Relaxed structures: amorphous Si80Mg20 oxide

A learned potential made each cell by melting and quenching, and DFT then relaxed it at 0 K.

A cell of the glass, with its volume free (Mg7O63Si28), relaxed in r2SCAN+rVV10:
98
Lattice="10.8663 0 0 0 10.8663 0 0 0 10.8663" pbc="T T T"
O 5.76 6.468 0.071
O 1.023 8.315 0.147
O 3.191 10.395 0.138
O 0.908 1.475 0.48
Mg 2.269 4.965 0.641
O 9.092 9.72 0.583
O 4.399 4.456 0.668
O 4.095 1.709 0.774
O 7.161 4.791 1.02
O 5.003 8.662 1.147
O 7.943 7.578 1.378
Si 3.502 0.381 1.494
Si 4.173 3.105 1.567
O 0.304 3.696 1.623
Si 0.791 7.878 1.635
Mg 7.119 2.849 1.687
O 0.98 6.174 1.684
Si 1.198 2.255 1.899
Si 7.814 6.061 1.886
O 2.585 3.36 1.969
O 7.19 9.926 2.082
O 8.593 1.916 2.25
O 9.269 5.429 2.171
Si 8.704 9.021 2.151
O 10.214 8.199 2.255
Si 10.796 5.062 2.373
Si 5.683 9.459 2.36
O 2.336 0.927 2.49
O 4.644 10.727 2.574
O 5.318 2.946 2.678
O 1.898 8.487 2.71
O 9.53 10.38 3.147
O 0.24 1.714 3.18
Si 9.502 1.162 3.272
O 6.924 6.123 3.255
O 5.644 8.503 3.659
O 8.28 8.341 3.822
O 0.253 5.1 3.959
Si 6.88 7.529 4.065
Mg 4.897 1.94 4.271
Si 1.851 8.461 4.332
Mg 1.663 1.055 4.554
O 0.356 7.697 4.689
Mg 9.835 9.148 4.72
O 9.159 1.452 4.829
O 2.999 7.43 4.852
O 3.115 2.414 5.054
O 1.779 9.9 5.063
Si 0.127 6.132 5.2
O 6.239 2 5.548
O 6.656 7.218 5.607
O 3.684 4.995 5.906
O 9.64 5.859 6.036
Si 2.887 6.384 6.103
O 0.51 1.226 6.189
O 1.351 5.936 6.19
Si 9.832 1.725 6.277
Si 3.246 3.435 6.344
O 9.606 3.281 6.675
O 6.482 4.415 6.712
O 10.26 9.445 6.654
Si 6.03 2.827 6.876
Si 6.558 8.114 6.933
O 7.678 9.272 6.868
O 5.161 8.907 7.116
Mg 1.084 10.447 7.121
O 1.918 3.529 7.226
O 8.991 0.765 7.315
O 4.441 2.881 7.273
Si 9.618 4.774 7.299
O 3.139 7.287 7.434
Si 8.989 10.026 7.455
Si 6.823 5.316 8.007
O 6.613 6.937 8.041
Si 3.926 8.532 8.085
O 6.759 2.223 8.206
O 0.027 5.065 8.22
O 8.393 5.099 8.283
O 3.068 9.946 8.293
Si 1.194 4.013 8.606
O 9.003 9.611 9.04
O 0.507 0.013 9.092
O 0.316 2.704 9.093
O 5.916 4.736 9.195
O 2.589 1.457 9.272
O 5.071 0.605 9.385
Si 3.529 0.177 9.515
Si 6.336 1.637 9.638
O 4.349 8.141 9.566
Si 1.013 1.412 9.719
O 2.145 4.582 9.718
O 6.765 8.913 10.11
O 7.491 0.623 10.2
Mg 10.683 9.499 10.232
Si 7.961 9.96 10.296
Si 5.532 8.003 10.649
O 6.247 2.83 10.761
Si 5.867 4.816 10.798

A cell of the glass, with its volume free (Mg7O63Si28), relaxed in r2SCAN+rVV10:
98
Lattice="11.3134 0 0 0 11.3134 0 0 0 11.3134" pbc="T T T"
Si 2.776 6.99 0.047
O 1.358 1.656 0.053
Si 0.342 5.029 0.134
Si 1.689 0.107 0.361
Si 6.54 4.803 0.541
O 3.297 11.244 0.527
Si 4.683 10.578 0.981
O 7.811 3.89 1.082
Si 8.423 8.989 1.498
O 9.812 9.774 1.47
O 0.474 4.319 1.582
O 2.544 7.399 1.592
O 0.897 10.864 1.645
O 4.381 9.147 1.702
O 6.288 5.807 1.835
O 8.488 7.443 2.014
O 5.441 0.216 2.067
O 7.321 9.757 2.339
Si 10.939 10.338 2.532
Si 8.199 3.764 2.654
Si 3.467 8.208 2.655
O 9.701 3.128 2.847
Si 7.437 6.468 2.796
Si 11.093 4.002 2.974
Si 6.366 10.76 3.156
O 8.31 5.222 3.322
O 0.023 8.945 3.309
O 10.434 0.118 3.545
O 7.122 2.922 3.509
O 4.24 7.079 3.503
O 2.562 9.016 3.737
O 10.887 5.359 3.801
O 0.615 2.971 3.925
O 7.318 0.436 3.998
O 6.761 7.221 4.03
O 5.36 9.929 4.088
Si 1.144 8.635 4.418
Mg 10.383 1.621 4.618
Si 7.229 1.857 4.726
Si 5.296 6.924 4.708
O 1.153 7.081 4.891
Si 0.109 5.902 5.227
O 2.926 3.076 5.353
Si 1.386 3.217 5.391
O 5.265 5.523 5.476
O 8.625 2.151 5.589
O 5.907 1.998 5.683
Si 5.344 9.654 5.693
Mg 4.615 3.75 5.793
O 0.798 9.476 5.754
O 5.136 8.039 5.872
O 0.848 4.654 5.959
O 0.496 2.01 6.142
O 10.214 6.419 6.151
O 3.962 10.287 6.257
O 6.649 10.26 6.315
O 7.573 4.358 6.699
Si 8.367 3.057 7.113
Mg 6.473 5.86 7.091
O 7.792 7.404 7.106
O 9.903 8.785 7.24
Si 0.033 9.581 7.163
O 2.323 0.608 7.34
Si 9.362 7.163 7.307
Si 5.817 1.911 7.397
Mg 7.867 9.433 7.421
O 11.051 11.164 7.371
Si 0.799 1.082 7.476
Si 3.673 11.083 7.613
O 4.991 3.252 7.662
O 7.362 1.958 7.862
O 9.713 3.291 7.894
O 4.962 0.673 7.974
O 0.979 8.973 8.319
O 5.307 5.761 8.708
O 9.613 6.488 8.752
O 3.371 10.066 8.84
O 0.621 1.839 8.851
Mg 10.198 4.626 9.125
O 7.646 10.166 9.13
Mg 4.506 3.961 9.421
Si 2.016 9.447 9.473
O 2.796 3.209 9.664
O 6.002 8.161 9.65
Si 1.411 2.613 10.04
Si 5.592 6.647 9.996
Si 6.805 9.464 10.233
O 0.29 3.826 10.315
O 2.406 8.192 10.368
O 1.254 10.553 10.366
Mg 8.837 6.903 10.585
O 7.006 6.015 10.741
O 4.318 6.597 11.025
O 5.427 3.989 11.132
O 1.708 5.812 11.105
O 5.738 10.323 11.095
O 10.26 5.739 11.156
O 7.954 8.72 11.253

A cell of the glass, with its volume free (Mg7O63Si28), relaxed in r2SCAN+rVV10:
98
Lattice="11.2243 0 0 0 11.2243 0 0 0 11.2243" pbc="T T T"
O 3.027 9.715 0.183
O 3.26 4.761 0.274
O 2.624 1.081 0.433
O 0.633 6.405 0.488
O 0.564 10.549 0.597
Si 4.629 9.796 0.667
Si 4.149 1.506 0.8
O 9.257 10.102 0.899
O 4.956 0.117 1.017
O 11.087 2.989 1.25
Mg 2.205 5.585 1.536
O 2.609 7.514 1.626
O 9.478 5.922 1.707
Si 10.955 6.625 1.77
O 8.039 8.177 2.032
O 4.839 8.891 1.976
O 4.089 2.353 2.161
O 10.656 8.183 2.182
Si 9.333 9.156 2.203
O 6.908 5.762 2.385
Si 8.266 6.639 2.49
Si 10.381 2.49 2.674
Si 3.727 7.931 2.664
O 8.829 2.756 2.794
O 10.798 0.929 3.016
O 0.608 5.837 2.986
O 4.4 6.5 3.067
O 2.552 4.288 3.242
Si 3.871 3.321 3.398
O 5.316 4.138 3.534
Si 5.712 5.731 3.481
O 9.312 10.061 3.545
Mg 7.204 2.997 3.718
O 0.057 3.334 3.764
Si 1.038 4.575 3.927
O 8.683 6.776 4.054
O 3.279 8.618 4.053
O 4.087 11.128 4.178
Si 10.363 11.129 4.219
O 6.262 1.429 4.445
O 3.768 2.457 4.744
O 0.38 10.256 4.805
O 6.281 6.226 4.903
Si 4.759 1.159 4.952
Si 3.831 9.773 5.045
O 9.694 0.781 5.426
Si 7.739 6.823 5.366
O 1.212 4.836 5.499
O 7.787 3.23 5.602
O 5.264 9.372 5.693
Mg 7.739 1.17 5.756
O 7.581 8.26 6.026
Si 1.094 9.573 6.115
O 2.661 10.078 6.119
O 10.156 3.802 6.42
O 8.44 5.812 6.369
O 4.737 0.814 6.528
O 1.053 8.041 6.456
Si 8.561 4.233 6.578
Si 6.585 9.39 6.642
O 7.468 10.753 6.766
Mg 10.55 1.798 6.861
Si 0.398 4.437 6.867
O 0.943 2.919 7.416
O 0.324 10.41 7.377
O 0.428 5.517 7.967
Si 4.454 1.158 8.077
O 8.143 4.093 8.118
Mg 1.531 7.054 8.088
O 6.135 8.991 8.147
O 2.919 1.579 8.346
O 9.099 1.695 8.255
O 5.432 2.418 8.365
Mg 8.63 11.013 8.443
Si 1.931 2.777 8.76
O 2.78 4.1 8.932
Si 0.536 9.934 8.923
O 4.773 11.095 8.995
Si 8.568 2.974 9.19
O 1.003 8.478 9.35
Si 6 10.054 9.39
O 3 6.596 9.547
O 10.264 10.277 9.608
O 1.588 10.995 9.565
O 5.161 4.709 9.711
O 7.339 10.801 9.74
Si 5.695 3.179 9.782
O 0.949 2.49 10.024
Si 3.555 5.125 9.979
O 7.255 2.885 10.138
O 9.788 3.525 10.109
O 5.461 9.201 10.67
O 4.828 2.37 10.886
Si 10.827 2.602 10.925
Mg 2.004 7.692 10.92
O 10.05 1.171 11.029
Si 1.982 10.937 11.127
Si 10.305 10.831 11.188
